Relaxed surfaces of SbAs3O6 (P21)

Miller indices refer to the conventional cell with roughly a = 5.4 Å, b = 13.2 Å, c = 4.6 Å, beta = 94.7°. A slab's termination, or an adsorbate's site, needn't be the most stable one. Unless it was free, the lattice is the bulk crystal's, which may come from another functional.

A (010) slab (6 As, 12 O and 2 Sb atoms), relaxed in r2SCAN with the first 10 atoms held:
20
Lattice="4.607 0 0 -0.4489 5.4524 0 0 0 24.8906" pbc="T T F"
O 1.167 3.754 9.576
Sb 3.427 0.473 10.535
O 1.552 1.169 10.572
O 3.949 2.332 11.054
As 1.051 2.799 11.106
As 0.959 0.069 13.788
O 2.665 0.641 13.785
O 0.365 1.671 14.369
As 3.265 2.193 14.503
O 0.49 4.575 15.264
As 3.188 5.396 7.136
O 1.482 4.846 7.181
O 3.788 3.793 7.711
As 0.89 3.285 7.849
O 3.689 0.879 8.628
O 2.982 1.687 16.228
O 2.62 4.272 17.244
Sb 0.741 4.956 17.171
O 0.229 3.093 17.671
As 3.128 2.633 17.753

A (110) slab (18 As, 36 O and 6 Sb atoms), relaxed in r2SCAN with the first 20 atoms held:
60
Lattice="4.607 0 0 -0.4489 14.3651 0 0 0 28.0136" pbc="T T F"
O 2.77 1.869 12.184
As 2.21 6.39 12.248
Sb 2.08 14.307 12.537
O 3.918 6.615 12.661
O 4.199 9.42 13.082
O 0.655 0.172 13.195
As 4.219 11.145 13.398
O 1.708 7.502 13.555
O 1.319 11.364 13.926
As -0.005 3.476 14.099
Sb -0.166 7.801 14.185
O 3.051 0.168 14.454
O 2.895 3.799 14.531
As 0.153 0.297 14.906
O 3.626 11.215 15.101
O 0.27 2.075 15.209
O 0.595 4.73 15.262
As 1.918 11.289 15.635
As 2.301 4.945 15.793
O 1.644 9.512 15.829
As 2.852 3.764 7.535
O 2.454 14.274 7.496
Sb 2.193 12.334 7.595
O -0.086 4.28 7.673
O 0.315 7.041 8.031
As 4.166 1.007 8.138
As 0.183 8.764 8.222
O 0.301 12.523 8.198
O 3.021 2.287 8.716
O 2.3 4.958 8.719
O 1.862 9.164 8.751
Sb 0.404 5.441 9.231
O 2.732 12.172 9.498
O 4.404 0.208 9.742
O 4.17 8.959 9.922
As -0.27 12.827 9.884
As 2.476 9.133 10.446
O 0.924 3.077 10.58
O 2.124 7.374 10.757
As 2.517 3.146 10.987
As 2.161 8.284 17.039
O 2.295 3.967 17.251
O 3.701 8.836 17.534
Sb 1.969 2.046 17.649
O 3.955 11.483 17.907
O 0.103 2.356 18.29
As 3.778 13.203 18.296
O 1.361 8.782 18.759
O 0.817 13.595 18.874
As 4.083 5.698 18.968
O 2.368 6.285 19.181
Sb 4.227 10.04 19.232
O 2.494 2.275 19.552
O 1.239 11.141 19.944
As 4.177 2.574 19.989
O 3.149 13.014 19.983
O 4.093 4.38 20.121
O 0.065 6.91 20.213
As 1.69 7.577 20.182
As 1.415 12.814 20.422

A (120) slab (18 As, 36 O and 6 Sb atoms), relaxed in r2SCAN with the first 37 atoms held:
60
Lattice="4.607 0 0 -0.8978 17.1914 0 0 0 31.0231" pbc="T T F"
O 3.344 4.374 11.673
O 1.044 5.478 12.099
As 2.75 5.839 12.543
As -0.388 14.522 12.649
O 3.5 0.88 12.665
O 0.718 2.924 12.827
As 2.21 9.639 12.946
O -0.408 12.781 12.854
As 0.602 1.136 13.059
O 1.319 14.887 13.09
O 3.918 9.976 13.275
O 1.708 11.086 13.868
O 2.77 5.299 14.211
O 3.626 15.089 14.257
Sb -0.166 11.556 14.383
As 1.918 15.316 14.745
Sb 2.529 3.56 15.113
O 1.644 13.674 15.453
As -0.005 7.397 15.57
O 0.655 3.973 15.675
O 2.895 7.832 15.888
O 0.595 8.937 16.314
As 2.301 9.298 16.758
As 0.061 0.789 16.865
O 3.051 4.338 16.88
O 0.27 6.383 17.042
O 3.75 16.239 17.069
As 1.761 13.098 17.161
O 1.767 1.155 17.305
As 0.153 4.595 17.274
O 3.469 13.434 17.49
O 1.259 14.545 18.083
O 2.321 8.757 18.426
O 4.075 1.357 18.472
Sb -0.615 15.015 18.598
As 2.367 1.583 18.961
Sb 2.08 7.019 19.328
As 1.427 0.219 7.531
O 2.025 1.925 7.672
O 4.319 0.695 7.787
As 3.65 2.284 8.309
O 0.95 16.732 9.068
O 3.356 1.898 10.018
Sb 2.938 0.114 10.765
As 0.45 3.924 11.357
O 1.127 0.538 11.475
O 1.146 17.17 19.708
O 0.242 7.442 19.971
As 3.485 4.309 21.079
O 2.652 7.459 21.23
O 4.406 2.873 21.289
As 1.351 16.785 21.474
O 3.94 0.037 21.63
As -0.25 7.449 21.668
O -0.003 5.606 21.978
O 1.723 1.106 22.29
O 2.366 4.053 22.403
Sb 4.475 1.592 22.846
As 1.319 4.985 23.526
O 0.434 3.716 24.086
